Relaxed crystal structures

AgCu2SbS4 (Pmn21), relaxed in r2SCAN:
{"group": "Pmn2_1", "cell": {"a": 7.828, "b": 6.651, "c": 6.408}, "sites": [["Sb", "2a", 0, 0.826, 0], ["Ag", "2a", 0, 0.1571, 0.5106], ["Cu", "4b", 0.2508, 0.3356, 0.0024], ["S", "2a", 0, 0.7957, 0.3762], ["S", "2a", 0, 0.1776, 0.9038], ["S", "4b", 0.2566, 0.3487, 0.3598]]}
